Relaxed structures from a DFT study of Ru at the coincidence interface of Mo(110) with Ti-terminated TiN(111)

They can include metastable forms and reference structures, such as a clean host or a free molecule. Learned potentials proposed many of the starting structures, and made any amorphous part.

A periodic cell (Mo83N39RuTi52), relaxed in r2SCAN with the first 40 atoms held:
175
Lattice="7.2762 2.5725 0 -1.819 12.8626 0 1.4082 1.3979 23.1221" pbc="T T T"
N 3.259 3.461 18.85
N 6.189 3.461 18.849
N 0.016 13.747 18.849
N 1.681 6.017 18.855
N 4.643 6.024 18.851
N 7.595 6.029 18.851
N 3.031 8.578 18.867
N 5.992 8.583 18.862
N 7.358 11.148 18.868
N 1.496 11.155 18.86
N 4.421 11.15 18.865
N 2.935 13.741 18.851
N 5.852 13.734 18.855
Ti 1.846 2.611 20.042
Ti 4.768 2.605 20.049
Ti 3.209 5.189 20.025
Ti 6.176 5.189 20.032
Ti 1.546 7.737 20.031
Ti 4.521 7.745 20.024
Ti 7.502 7.755 20.022
Ti 2.92 10.304 20.05
Ti 5.861 10.306 20.041
Ti -0.001 10.304 20.053
Ti 1.472 12.885 20.053
Ti 4.369 12.88 20.054
Ti 5.852 15.462 20.052
Mo 3.229 3.897 22.427
Mo 5.931 3.897 22.409
Mo 2.426 6.517 22.389
Mo 5.132 6.501 22.402
Mo 7.82 6.482 22.423
Mo 1.534 9.121 22.399
Mo 4.26 9.118 22.399
Mo 6.982 9.105 22.392
Mo 0.562 11.66 22.371
Mo 3.323 11.675 22.378
Mo 6.073 11.687 22.39
Mo -0.437 14.193 22.389
Mo 2.311 14.204 22.375
Mo 5.072 14.217 22.37
Mo 0.951 1.242 1.498
Mo 0.053 3.822 1.528
Mo 2.772 3.821 1.52
Mo 5.498 3.817 1.509
Mo 1.892 6.395 1.512
Mo 4.612 6.395 1.524
Mo 0.977 8.974 1.475
Mo 3.711 8.972 1.483
Mo 6.442 8.969 1.496
Mo 0.049 11.542 1.47
Mo 2.782 11.546 1.468
Mo 5.518 11.549 1.471
Mo 1.862 14.106 1.486
Mo 4.593 14.111 1.476
Mo 1.875 2.534 3.729
Mo 4.6 2.536 3.721
Mo 0.962 5.111 3.73
Mo 3.695 5.109 3.732
Mo 6.425 5.107 3.733
Mo 0.055 7.685 3.713
Mo 2.78 7.684 3.718
Mo 5.508 7.686 3.725
Mo -0.854 10.255 3.7
Mo 1.877 10.256 3.705
Mo 4.604 10.256 3.707
Mo 0.961 12.827 3.709
Mo 3.692 12.828 3.705
Mo 5.508 15.399 3.717
Mo 0.956 8.968 5.935
Mo 2.779 11.547 5.947
Mo 5.505 11.546 5.941
Mo 4.608 14.118 5.947
Mo 0.971 1.249 5.968
Mo 0.049 3.825 5.963
Mo 2.78 3.824 5.966
Mo 5.511 3.825 5.968
Mo 1.87 6.397 5.955
Mo 4.596 6.398 5.96
Mo 3.688 8.973 5.951
Mo 6.413 8.972 5.956
Mo 0.058 11.542 5.95
Mo 1.879 14.113 5.96
Mo 1.878 2.536 8.199
Mo 4.61 2.536 8.199
Mo 0.945 5.106 8.188
Mo 3.682 5.105 8.195
Mo 6.417 5.104 8.198
Mo 0.034 7.689 8.156
Mo 2.758 7.688 8.171
Mo 5.489 7.683 8.182
Mo -0.847 10.26 8.165
Mo 1.874 10.258 8.152
Mo 4.58 10.271 8.161
Mo 0.987 12.83 8.186
Mo 3.708 12.845 8.157
Mo 5.526 15.407 8.191
Mo 1.016 1.257 10.411
Mo 2.758 3.814 10.411
Mo 5.526 3.826 10.415
Mo 1.797 6.357 10.383
Mo 4.536 6.363 10.394
Mo 7.279 6.372 10.401
Mo 3.632 8.927 10.387
Mo 6.352 8.948 10.388
Mo 0.924 8.979 10.391
Mo 0.116 11.576 10.373
Ru 2.801 11.579 10.361
Mo 5.498 11.554 10.385
Mo 4.671 14.133 10.386
Mo 1.949 14.153 10.399
Ti 1.81 2.593 12.726
Ti 4.702 2.588 12.725
Ti 0.351 5.176 12.732
Ti 3.277 5.177 12.729
Ti 6.186 5.173 12.727
Ti 4.679 7.755 12.743
Ti 3.028 10.314 12.71
Ti 1.42 12.866 12.716
Ti 5.787 15.447 12.731
Ti 1.717 7.748 12.753
Ti 0.037 10.289 12.763
Ti 6.017 10.306 12.765
Ti 4.37 12.866 12.752
N 3.259 1.73 13.926
N 1.779 4.325 13.917
N 4.699 4.32 13.922
N 7.616 4.311 13.926
N 0.236 6.902 13.915
N 3.186 6.907 13.908
N 6.125 6.904 13.912
N 1.588 9.468 13.916
N 4.541 9.473 13.912
N 0.013 12.019 13.931
N 2.95 12.021 13.914
N 5.896 12.027 13.937
N 4.361 14.59 13.931
Ti 3.226 3.46 15.126
Ti 6.149 3.454 15.124
Ti 1.707 6.045 15.131
Ti 4.642 6.044 15.129
Ti 7.574 6.038 15.127
Ti 0.143 8.606 15.139
Ti 3.094 8.614 15.131
Ti 6.044 8.616 15.134
Ti 1.522 11.168 15.121
Ti 4.467 11.169 15.131
Ti -0.016 13.741 15.122
Ti 2.911 13.74 15.122
Ti 5.853 13.739 15.132
N 1.793 2.596 16.383
N 4.721 2.596 16.387
N 3.2 5.168 16.381
N 6.138 5.169 16.381
N 1.635 7.742 16.389
N 4.584 7.742 16.384
N 7.532 7.741 16.382
N 0.071 10.312 16.397
N 3.01 10.313 16.394
N 5.958 10.312 16.394
N 1.479 12.882 16.392
N 4.408 12.882 16.394
N 5.828 15.457 16.391
Ti 1.749 4.31 17.646
Ti 3.123 6.873 17.642
Ti 6.075 6.879 17.644
Ti 1.564 9.437 17.648
Ti 4.504 9.437 17.644
Ti 7.449 9.44 17.643
Ti 4.694 4.313 17.651
Ti 7.633 4.314 17.654
Ti 0.049 12.02 17.652
Ti 2.975 12.015 17.65
Ti 5.905 12.011 17.651
Ti 1.471 14.602 17.654
Ti 4.398 14.597 17.654

A periodic cell (Mo83N39RuTi52), relaxed in r2SCAN with the first 40 atoms held:
175
Lattice="7.2762 2.5725 0 -1.819 12.8626 0 1.4082 1.3979 23.1221" pbc="T T T"
N 3.259 3.461 18.85
N 6.189 3.461 18.849
N 0.016 13.747 18.849
N 1.681 6.017 18.855
N 4.643 6.024 18.851
N 7.595 6.029 18.851
N 3.031 8.578 18.867
N 5.992 8.583 18.862
N 7.358 11.148 18.868
N 1.496 11.155 18.86
N 4.421 11.15 18.865
N 2.935 13.741 18.851
N 5.852 13.734 18.855
Ti 1.846 2.611 20.042
Ti 4.768 2.605 20.049
Ti 3.209 5.189 20.025
Ti 6.176 5.189 20.032
Ti 1.546 7.737 20.031
Ti 4.521 7.745 20.024
Ti 7.502 7.755 20.022
Ti 2.92 10.304 20.05
Ti 5.861 10.306 20.041
Ti -0.001 10.304 20.053
Ti 1.472 12.885 20.053
Ti 4.369 12.88 20.054
Ti 5.852 15.462 20.052
Mo 3.229 3.897 22.427
Mo 5.931 3.897 22.409
Mo 2.426 6.517 22.389
Mo 5.132 6.501 22.402
Mo 7.82 6.482 22.423
Mo 1.534 9.121 22.399
Mo 4.26 9.118 22.399
Mo 6.982 9.105 22.392
Mo 0.562 11.66 22.371
Mo 3.323 11.675 22.378
Mo 6.073 11.687 22.39
Mo -0.437 14.193 22.389
Mo 2.311 14.204 22.375
Mo 5.072 14.217 22.37
Mo 0.949 1.243 1.496
Mo 0.051 3.822 1.526
Mo 2.769 3.821 1.518
Mo 5.495 3.817 1.508
Mo 1.889 6.395 1.511
Mo 4.611 6.394 1.524
Mo 0.976 8.974 1.474
Mo 3.709 8.972 1.482
Mo 6.439 8.969 1.496
Mo 0.046 11.543 1.47
Mo 2.78 11.547 1.467
Mo 5.516 11.548 1.47
Mo 1.86 14.106 1.485
Mo 4.59 14.111 1.474
Mo 1.869 2.533 3.727
Mo 4.596 2.538 3.714
Mo 0.959 5.109 3.727
Mo 3.689 5.107 3.731
Mo 6.424 5.103 3.736
Mo 0.05 7.684 3.712
Mo 2.777 7.683 3.717
Mo 5.504 7.684 3.722
Mo -0.861 10.251 3.692
Mo 1.872 10.256 3.702
Mo 4.593 10.258 3.711
Mo 0.955 12.828 3.711
Mo 3.687 12.828 3.703
Mo 5.501 15.398 3.716
Mo 0.954 8.975 5.939
Mo 3.684 8.971 5.943
Mo 6.413 8.969 5.946
Mo 0.043 11.541 5.931
Mo 5.501 11.549 5.937
Mo 1.877 14.12 5.941
Mo 4.597 14.116 5.949
Mo 0.971 1.243 5.977
Mo 0.042 3.823 5.963
Mo 2.771 3.818 5.965
Mo 5.502 3.821 5.965
Mo 1.864 6.395 5.953
Mo 4.59 6.395 5.958
Mo 2.76 11.555 5.952
Mo -0.836 10.282 8.148
Mo 1.869 10.251 8.138
Mo 4.583 10.267 8.136
Mo 1.86 2.547 8.196
Mo 4.574 2.515 8.187
Mo 0.933 5.107 8.187
Mo 3.671 5.101 8.194
Mo 6.405 5.091 8.195
Mo 0.027 7.687 8.151
Mo 2.752 7.68 8.165
Mo 5.48 7.681 8.178
Ru 0.946 12.845 8.151
Mo 3.705 12.834 8.159
Mo 5.493 15.403 8.183
Mo 2.781 11.583 10.326
Mo 1.014 1.257 10.385
Mo 2.751 3.807 10.407
Mo 5.514 3.823 10.412
Mo 1.787 6.356 10.383
Mo 4.521 6.359 10.39
Mo 7.27 6.368 10.399
Mo 3.614 8.948 10.387
Mo 6.337 8.937 10.384
Mo 0.894 8.977 10.392
Mo 0.078 11.565 10.37
Mo 5.472 11.551 10.376
Mo 1.94 14.143 10.404
Mo 4.668 14.153 10.374
Ti 1.812 2.592 12.722
Ti 4.707 2.592 12.731
Ti 0.353 5.175 12.731
Ti 3.278 5.175 12.728
Ti 6.189 5.172 12.726
Ti 4.685 7.747 12.74
Ti 3.035 10.3 12.748
Ti 1.43 12.873 12.73
Ti 4.367 12.867 12.741
Ti 5.792 15.447 12.725
Ti 1.721 7.743 12.751
Ti 0.062 10.292 12.767
Ti 6.02 10.307 12.761
N 3.261 1.734 13.932
N 1.781 4.324 13.915
N 4.701 4.32 13.923
N 7.619 4.312 13.923
N 0.237 6.901 13.912
N 3.189 6.904 13.91
N 6.128 6.902 13.912
N 1.589 9.461 13.926
N 4.549 9.469 13.916
N 0.016 12.019 13.933
N 2.953 12.023 13.925
N 5.901 12.028 13.93
N 4.366 14.592 13.929
Ti 3.226 3.463 15.128
Ti 6.154 3.456 15.124
Ti 1.707 6.043 15.131
Ti 4.644 6.042 15.13
Ti 7.576 6.037 15.126
Ti 0.146 8.604 15.139
Ti 3.096 8.612 15.135
Ti 6.043 8.614 15.134
Ti 1.524 11.17 15.133
Ti 4.471 11.172 15.133
Ti -0.015 13.741 15.124
Ti 2.917 13.739 15.124
Ti 5.854 13.738 15.129
N 1.795 2.597 16.384
N 4.723 2.596 16.387
N 3.201 5.168 16.381
N 6.14 5.169 16.382
N 1.635 7.739 16.39
N 4.586 7.74 16.385
N 7.534 7.74 16.382
N 0.071 10.311 16.398
N 3.013 10.312 16.396
N 5.96 10.312 16.394
N 1.481 12.884 16.394
N 4.41 12.883 16.396
N 5.829 15.457 16.39
Ti 1.749 4.31 17.647
Ti 3.124 6.873 17.641
Ti 6.076 6.878 17.643
Ti 1.565 9.437 17.648
Ti 4.504 9.437 17.646
Ti 7.45 9.44 17.643
Ti 4.695 4.313 17.651
Ti 7.633 4.314 17.654
Ti 0.049 12.02 17.653
Ti 2.976 12.015 17.651
Ti 5.906 12.012 17.65
Ti 1.471 14.602 17.655
Ti 4.399 14.598 17.654

A periodic cell (Mo83N39RuTi52), relaxed in r2SCAN with the first 40 atoms held:
175
Lattice="7.2762 2.5725 0 -1.819 12.8626 0 1.4082 1.3979 23.1221" pbc="T T T"
N 3.259 3.461 18.85
N 6.189 3.461 18.849
N 0.016 13.747 18.849
N 1.681 6.017 18.855
N 4.643 6.024 18.851
N 7.595 6.029 18.851
N 3.031 8.578 18.867
N 5.992 8.583 18.862
N 7.358 11.148 18.868
N 1.496 11.155 18.86
N 4.421 11.15 18.865
N 2.935 13.741 18.851
N 5.852 13.734 18.855
Ti 1.846 2.611 20.042
Ti 4.768 2.605 20.049
Ti 3.209 5.189 20.025
Ti 6.176 5.189 20.032
Ti 1.546 7.737 20.031
Ti 4.521 7.745 20.024
Ti 7.502 7.755 20.022
Ti 2.92 10.304 20.05
Ti 5.861 10.306 20.041
Ti -0.001 10.304 20.053
Ti 1.472 12.885 20.053
Ti 4.369 12.88 20.054
Ti 5.852 15.462 20.052
Mo 3.229 3.897 22.427
Mo 5.931 3.897 22.409
Mo 2.426 6.517 22.389
Mo 5.132 6.501 22.402
Mo 7.82 6.482 22.423
Mo 1.534 9.121 22.399
Mo 4.26 9.118 22.399
Mo 6.982 9.105 22.392
Mo 0.562 11.66 22.371
Mo 3.323 11.675 22.378
Mo 6.073 11.687 22.39
Mo -0.437 14.193 22.389
Mo 2.311 14.204 22.375
Mo 5.072 14.217 22.37
Mo 0.948 1.242 1.497
Mo 0.049 3.822 1.527
Mo 2.769 3.82 1.521
Mo 5.494 3.817 1.509
Mo 1.888 6.394 1.512
Mo 4.608 6.394 1.525
Mo 0.974 8.975 1.475
Mo 3.707 8.971 1.484
Mo 6.439 8.969 1.497
Mo 0.045 11.542 1.469
Mo 2.779 11.547 1.469
Mo 5.514 11.547 1.471
Mo 1.859 14.106 1.486
Mo 4.59 14.11 1.476
Mo 1.869 2.535 3.727
Mo 4.595 2.535 3.722
Mo 0.958 5.111 3.729
Mo 3.69 5.108 3.734
Mo 6.418 5.107 3.732
Mo 0.048 7.683 3.712
Mo 2.774 7.686 3.72
Mo 5.501 7.684 3.726
Mo -0.859 10.256 3.703
Mo 1.87 10.255 3.703
Mo 4.599 10.256 3.708
Mo 0.954 12.828 3.71
Mo 3.684 12.828 3.703
Mo 5.501 15.399 3.715
Mo 0.949 8.974 5.946
Mo 0.044 11.546 5.949
Mo 2.768 11.545 5.94
Mo 5.493 11.542 5.934
Mo 0.957 1.25 5.965
Mo 0.041 3.824 5.964
Mo 2.771 3.824 5.968
Mo 5.506 3.82 5.972
Mo 1.86 6.398 5.955
Mo 4.588 6.397 5.96
Mo 3.674 8.973 5.952
Mo 6.41 8.97 5.951
Mo 1.871 14.116 5.955
Mo 4.598 14.114 5.955
Mo 4.578 10.262 8.148
Mo 1.864 2.532 8.202
Mo 4.603 2.541 8.2
Mo 0.936 5.107 8.19
Mo 3.67 5.103 8.196
Mo 6.408 5.106 8.2
Mo 0.023 7.689 8.158
Mo 2.748 7.687 8.17
Mo 5.477 7.682 8.18
Mo -0.863 10.256 8.156
Mo 1.845 10.275 8.165
Mo 3.689 12.834 8.174
Mo 0.969 12.85 8.159
Mo 5.523 15.398 8.196
Mo 1 1.279 10.41
Mo 2.749 3.812 10.412
Mo 5.515 3.817 10.413
Mo 1.79 6.359 10.387
Mo 4.52 6.362 10.392
Mo 7.264 6.374 10.403
Mo 0.905 8.945 10.389
Mo 6.337 8.934 10.384
Mo 3.616 8.96 10.396
Ru 0.08 11.587 10.363
Mo 2.792 11.568 10.371
Mo 5.486 11.569 10.376
Mo 1.917 14.121 10.401
Mo 4.661 14.148 10.387
Ti 1.805 2.591 12.724
Ti 4.704 2.587 12.728
Ti 0.354 5.176 12.733
Ti 3.277 5.174 12.728
Ti 6.186 5.169 12.725
Ti 4.686 7.745 12.741
Ti 0.061 10.307 12.711
Ti 1.436 12.864 12.74
Ti 4.359 12.865 12.749
Ti 5.785 15.442 12.716
Ti 1.721 7.75 12.753
Ti 3.049 10.293 12.773
Ti 6.025 10.311 12.757
N 3.26 1.728 13.927
N 1.779 4.324 13.918
N 4.7 4.316 13.922
N 7.619 4.307 13.923
N 0.238 6.903 13.91
N 3.189 6.904 13.911
N 6.129 6.901 13.914
N 1.585 9.465 13.921
N 4.556 9.468 13.921
N 0.017 12.017 13.916
N 2.954 12.022 13.938
N 5.911 12.033 13.92
N 4.364 14.591 13.93
Ti 3.224 3.458 15.124
Ti 6.153 3.455 15.124
Ti 1.707 6.044 15.131
Ti 4.644 6.04 15.129
Ti 7.576 6.035 15.127
Ti 0.15 8.609 15.133
Ti 3.101 8.61 15.139
Ti 6.043 8.617 15.134
Ti 1.522 11.166 15.127
Ti 4.472 11.175 15.136
Ti -0.017 13.741 15.122
Ti 2.918 13.738 15.129
Ti 5.858 13.738 15.118
N 1.794 2.596 16.384
N 4.722 2.595 16.387
N 3.202 5.168 16.381
N 6.139 5.168 16.381
N 1.635 7.74 16.39
N 4.586 7.739 16.386
N 7.535 7.74 16.382
N 0.07 10.312 16.395
N 3.014 10.312 16.397
N 5.963 10.313 16.393
N 1.479 12.882 16.392
N 4.413 12.884 16.396
N 5.83 15.456 16.389
Ti 1.75 4.309 17.647
Ti 3.123 6.873 17.642
Ti 6.076 6.878 17.642
Ti 1.565 9.437 17.647
Ti 4.505 9.437 17.646
Ti 7.451 9.44 17.644
Ti 5.906 12.012 17.649
Ti 4.695 4.312 17.651
Ti 7.634 4.313 17.652
Ti 0.049 12.02 17.651
Ti 2.976 12.015 17.652
Ti 1.471 14.601 17.655
Ti 4.401 14.597 17.653

A periodic cell (Mo83N39RuTi52), relaxed in r2SCAN with the first 40 atoms held:
175
Lattice="7.2762 2.5725 0 -1.819 12.8626 0 1.4082 1.3979 23.1221" pbc="T T T"
N 3.259 3.461 18.85
N 6.189 3.461 18.849
N 0.016 13.747 18.849
N 1.681 6.017 18.855
N 4.643 6.024 18.851
N 7.595 6.029 18.851
N 3.031 8.578 18.867
N 5.992 8.583 18.862
N 7.358 11.148 18.868
N 1.496 11.155 18.86
N 4.421 11.15 18.865
N 2.935 13.741 18.851
N 5.852 13.734 18.855
Ti 1.846 2.611 20.042
Ti 4.768 2.605 20.049
Ti 3.209 5.189 20.025
Ti 6.176 5.189 20.032
Ti 1.546 7.737 20.031
Ti 4.521 7.745 20.024
Ti 7.502 7.755 20.022
Ti 2.92 10.304 20.05
Ti 5.861 10.306 20.041
Ti -0.001 10.304 20.053
Ti 1.472 12.885 20.053
Ti 4.369 12.88 20.054
Ti 5.852 15.462 20.052
Mo 3.229 3.897 22.427
Mo 5.931 3.897 22.409
Mo 2.426 6.517 22.389
Mo 5.132 6.501 22.402
Mo 7.82 6.482 22.423
Mo 1.534 9.121 22.399
Mo 4.26 9.118 22.399
Mo 6.982 9.105 22.392
Mo 0.562 11.66 22.371
Mo 3.323 11.675 22.378
Mo 6.073 11.687 22.39
Mo -0.437 14.193 22.389
Mo 2.311 14.204 22.375
Mo 5.072 14.217 22.37
Mo 0.955 1.244 1.498
Mo 0.056 3.823 1.527
Mo 2.776 3.821 1.52
Mo 5.501 3.819 1.508
Mo 1.895 6.394 1.513
Mo 4.615 6.395 1.524
Mo 0.981 8.974 1.476
Mo 3.715 8.971 1.484
Mo 6.446 8.969 1.497
Mo 0.051 11.543 1.47
Mo 2.785 11.546 1.468
Mo 5.521 11.547 1.471
Mo 1.866 14.107 1.487
Mo 4.596 14.111 1.477
Mo 1.877 2.535 3.729
Mo 4.602 2.536 3.722
Mo 0.971 5.11 3.73
Mo 3.7 5.108 3.734
Mo 6.428 5.107 3.732
Mo 0.062 7.683 3.713
Mo 2.789 7.684 3.719
Mo 5.515 7.683 3.726
Mo -0.845 10.254 3.703
Mo 1.883 10.254 3.705
Mo 4.612 10.256 3.707
Mo 0.963 12.827 3.71
Mo 3.697 12.827 3.704
Mo 5.511 15.399 3.716
Mo 0.979 8.965 5.948
Mo 3.703 8.965 5.95
Mo 6.433 8.971 5.947
Mo 0.062 11.544 5.944
Mo 2.789 11.545 5.939
Mo 5.517 11.543 5.939
Mo 4.614 14.117 5.949
Mo 0.971 1.257 5.968
Mo 0.056 3.826 5.972
Mo 2.786 3.825 5.968
Mo 5.519 3.827 5.971
Mo 1.88 6.396 5.958
Mo 4.606 6.396 5.967
Mo 1.885 14.116 5.957
Mo 1.888 10.255 8.145
Mo 4.605 10.253 8.145
Mo 1.885 2.537 8.206
Mo 4.623 2.546 8.197
Mo 0.961 5.108 8.202
Mo 3.691 5.094 8.187
Mo 6.416 5.116 8.213
Mo 0.047 7.679 8.157
Mo 2.789 7.665 8.194
Mo 5.503 7.685 8.188
Mo -0.831 10.26 8.152
Mo 0.987 12.839 8.175
Mo 3.715 12.835 8.163
Mo 5.532 15.408 8.188
Mo 1.032 1.284 10.412
Mo 2.8 3.841 10.413
Mo 5.548 3.823 10.416
Mo 1.8 6.361 10.392
Ru 4.562 6.356 10.42
Mo 7.304 6.373 10.406
Mo 6.343 8.915 10.387
Mo 0.923 8.955 10.395
Mo 3.624 8.969 10.39
Mo 0.135 11.582 10.364
Mo 2.821 11.573 10.361
Mo 5.502 11.555 10.371
Mo 1.966 14.15 10.402
Mo 4.703 14.153 10.386
Ti 1.813 2.603 12.726
Ti 4.712 2.597 12.725
Ti 0.358 5.179 12.729
Ti 3.282 5.187 12.727
Ti 6.189 5.176 12.718
Ti 4.671 7.73 12.704
Ti 1.424 12.876 12.735
Ti 4.358 12.866 12.745
Ti 5.787 15.453 12.729
Ti 1.691 7.749 12.766
Ti 0.038 10.295 12.754
Ti 3.021 10.29 12.757
Ti 6.001 10.3 12.756
N 3.259 1.739 13.929
N 1.782 4.329 13.913
N 4.7 4.324 13.918
N 7.619 4.317 13.925
N 0.224 6.899 13.915
N 3.179 6.909 13.897
N 6.122 6.907 13.898
N 1.574 9.463 13.93
N 4.539 9.461 13.914
N 0.01 12.021 13.931
N 2.945 12.021 13.93
N 5.891 12.025 13.928
N 4.361 14.595 13.931
Ti 3.227 3.465 15.126
Ti 6.15 3.462 15.123
Ti 1.704 6.044 15.132
Ti 4.638 6.047 15.121
Ti 7.573 6.04 15.124
Ti 0.136 8.605 15.139
Ti 3.092 8.606 15.135
Ti 6.034 8.613 15.126
Ti 1.515 11.168 15.13
Ti 4.461 11.174 15.134
Ti -0.019 13.744 15.124
Ti 2.912 13.741 15.125
Ti 5.848 13.74 15.128
N 1.793 2.6 16.381
N 4.721 2.598 16.387
N 3.2 5.17 16.38
N 6.137 5.172 16.378
N 1.629 7.741 16.391
N 4.582 7.74 16.384
N 7.529 7.741 16.382
N 0.066 10.312 16.398
N 3.008 10.311 16.397
N 5.955 10.31 16.393
N 1.477 12.885 16.394
N 4.408 12.882 16.397
N 5.827 15.459 16.39
Ti 1.747 4.311 17.646
Ti 4.693 4.313 17.65
Ti 3.122 6.873 17.641
Ti 6.074 6.879 17.64
Ti 1.563 9.437 17.648
Ti 4.502 9.436 17.644
Ti 7.449 9.44 17.642
Ti 7.632 4.315 17.653
Ti 0.048 12.021 17.653
Ti 2.974 12.016 17.651
Ti 5.904 12.012 17.65
Ti 1.47 14.603 17.654
Ti 4.398 14.597 17.653

A slab (Mo84N39RuTi52, net moment 5.1 μB), relaxed in r2SCAN with the first 40 atoms held:
176
Lattice="7.2762 2.5725 0 -1.819 12.8626 0 0 0 33.65" pbc="T T F"
N 1.835 0.884 12.577
N 0.319 3.456 12.578
N 3.259 3.461 12.578
N 6.189 3.461 12.577
N 1.681 6.017 12.583
N 4.643 6.024 12.578
N 0.082 8.575 12.595
N 3.031 8.578 12.595
N 5.992 8.583 12.59
N -1.424 11.161 12.583
N 1.496 11.155 12.588
N 4.421 11.15 12.592
N 2.935 13.741 12.579
Ti 1.846 2.611 13.77
Ti 4.768 2.605 13.777
Ti 0.226 5.182 13.75
Ti 3.209 5.189 13.752
Ti 6.176 5.189 13.76
Ti 1.546 7.737 13.759
Ti 4.521 7.745 13.751
Ti -0.001 10.304 13.781
Ti 2.92 10.304 13.777
Ti 5.861 10.306 13.769
Ti -1.424 12.889 13.78
Ti 1.472 12.885 13.781
Ti 4.369 12.88 13.781
Mo 1.382 1.33 16.116
Mo 5.931 3.897 16.137
Mo -0.294 6.532 16.12
Mo 2.426 6.517 16.117
Mo 5.132 6.501 16.129
Mo -1.203 9.114 16.118
Mo 1.534 9.121 16.127
Mo 4.26 9.118 16.127
Mo 0.562 11.66 16.099
Mo 3.323 11.675 16.106
Mo 2.311 14.204 16.103
Mo 5.072 14.217 16.098
Mo 0.544 3.909 16.151
Mo 3.229 3.897 16.155
Ru 1.591 11.196 4.72
Ti 1.8 2.59 6.502
Ti 4.732 2.589 6.501
Ti 0.259 5.183 6.494
Ti 3.187 5.186 6.497
Ti 6.137 5.17 6.493
Ti 1.644 7.763 6.49
Ti 4.575 7.76 6.499
Ti 5.973 10.338 6.506
Ti 0.17 10.361 6.468
Ti 2.972 10.367 6.474
Ti 1.514 12.813 6.473
Ti -1.421 12.881 6.497
Ti 4.439 12.884 6.487
N 0.344 1.739 7.629
N 3.279 1.76 7.634
N 1.743 4.316 7.628
N 4.68 4.316 7.624
N 0.194 6.894 7.624
N 3.133 6.894 7.63
N 6.078 6.89 7.62
N 4.545 9.452 7.631
N 5.91 12.025 7.629
N 4.397 14.6 7.629
N 1.59 9.458 7.667
N 0.052 12.031 7.669
N 2.993 12.033 7.677
Ti 0.291 3.456 8.845
Ti 6.166 3.455 8.847
Ti 1.683 6.034 8.848
Ti 4.627 6.034 8.846
Ti 6.028 8.595 8.849
Ti 1.828 0.896 8.857
Ti 3.229 3.472 8.851
Ti 0.12 8.594 8.854
Ti 3.088 8.595 8.857
Ti 4.474 11.15 8.86
Ti -1.414 11.156 8.854
Ti 1.53 11.169 8.902
Ti 2.938 13.761 8.855
N 1.789 2.603 10.112
N 4.724 2.603 10.115
N 0.245 5.166 10.112
N 3.187 5.173 10.112
N 6.128 5.17 10.109
N 1.624 7.74 10.114
N 4.575 7.737 10.113
N 0.072 10.307 10.129
N 3.019 10.305 10.132
N 5.958 10.306 10.12
N -1.439 12.886 10.114
N 1.49 12.894 10.127
N 4.417 12.883 10.118
Ti 0.354 1.743 11.384
Ti 3.289 1.739 11.384
Ti 1.743 4.309 11.378
Ti 4.69 4.313 11.382
Ti 0.168 6.868 11.376
Ti 3.118 6.87 11.374
Ti 6.07 6.878 11.375
Ti 1.563 9.438 11.379
Ti 4.499 9.439 11.377
Ti 0.048 12.025 11.384
Ti 2.978 12.021 11.381
Ti 5.908 12.019 11.379
Ti 4.4 14.602 11.385
Mo 2.362 2.641 18.342
Mo 5.093 2.641 18.331
Mo 0.579 7.797 18.343
Mo -0.346 10.374 18.319
Mo 2.39 10.373 18.323
Mo 5.124 10.371 18.331
Mo -1.272 12.935 18.322
Mo 1.461 12.94 18.317
Mo 4.195 12.944 18.316
Mo -0.367 2.645 18.351
Mo 1.465 5.224 18.371
Mo 4.184 5.221 18.363
Mo 3.304 7.796 18.357
Mo 6.023 7.797 18.369
Mo 1.462 1.359 20.56
Mo 0.561 3.932 20.572
Mo 3.287 3.93 20.569
Mo 6.012 3.93 20.565
Mo -0.352 6.513 20.569
Mo 2.378 6.511 20.572
Mo 5.108 6.507 20.573
Mo -1.256 9.084 20.556
Mo 1.471 9.085 20.561
Mo 4.197 9.086 20.565
Mo 0.561 11.653 20.552
Mo 3.291 11.654 20.553
Mo 2.373 14.223 20.556
Mo 5.105 14.224 20.553
Mo -0.35 2.649 22.802
Mo 2.379 2.649 22.799
Mo 5.108 2.648 22.796
Mo 1.469 5.223 22.801
Mo 4.198 5.223 22.802
Mo 0.559 7.796 22.798
Mo 3.288 7.796 22.799
Mo 6.017 7.796 22.8
Mo -0.351 10.367 22.791
Mo 2.378 10.368 22.793
Mo 5.107 10.369 22.796
Mo -1.259 12.938 22.794
Mo 1.469 12.938 22.792
Mo 4.197 12.939 22.791
Mo 1.47 1.361 25.035
Mo 0.561 3.934 25.041
Mo 3.29 3.934 25.039
Mo 6.018 3.934 25.038
Mo -0.352 6.51 25.04
Mo 2.377 6.509 25.041
Mo 5.107 6.508 25.041
Mo -1.261 9.083 25.035
Mo 1.467 9.084 25.036
Mo 4.195 9.083 25.038
Mo 0.559 11.654 25.032
Mo 3.287 11.655 25.033
Mo 2.379 14.225 25.034
Mo 5.108 14.226 25.033
Mo -0.346 2.65 27.163
Mo 2.382 2.649 27.163
Mo 5.11 2.649 27.162
Mo 1.471 5.223 27.163
Mo 4.2 5.223 27.163
Mo 0.556 7.796 27.162
Mo 3.286 7.796 27.163
Mo 6.016 7.796 27.163
Mo -0.353 10.368 27.161
Mo 2.375 10.368 27.161
Mo 5.103 10.369 27.162
Mo -1.258 12.939 27.161
Mo 1.469 12.939 27.161
Mo 4.196 12.939 27.161
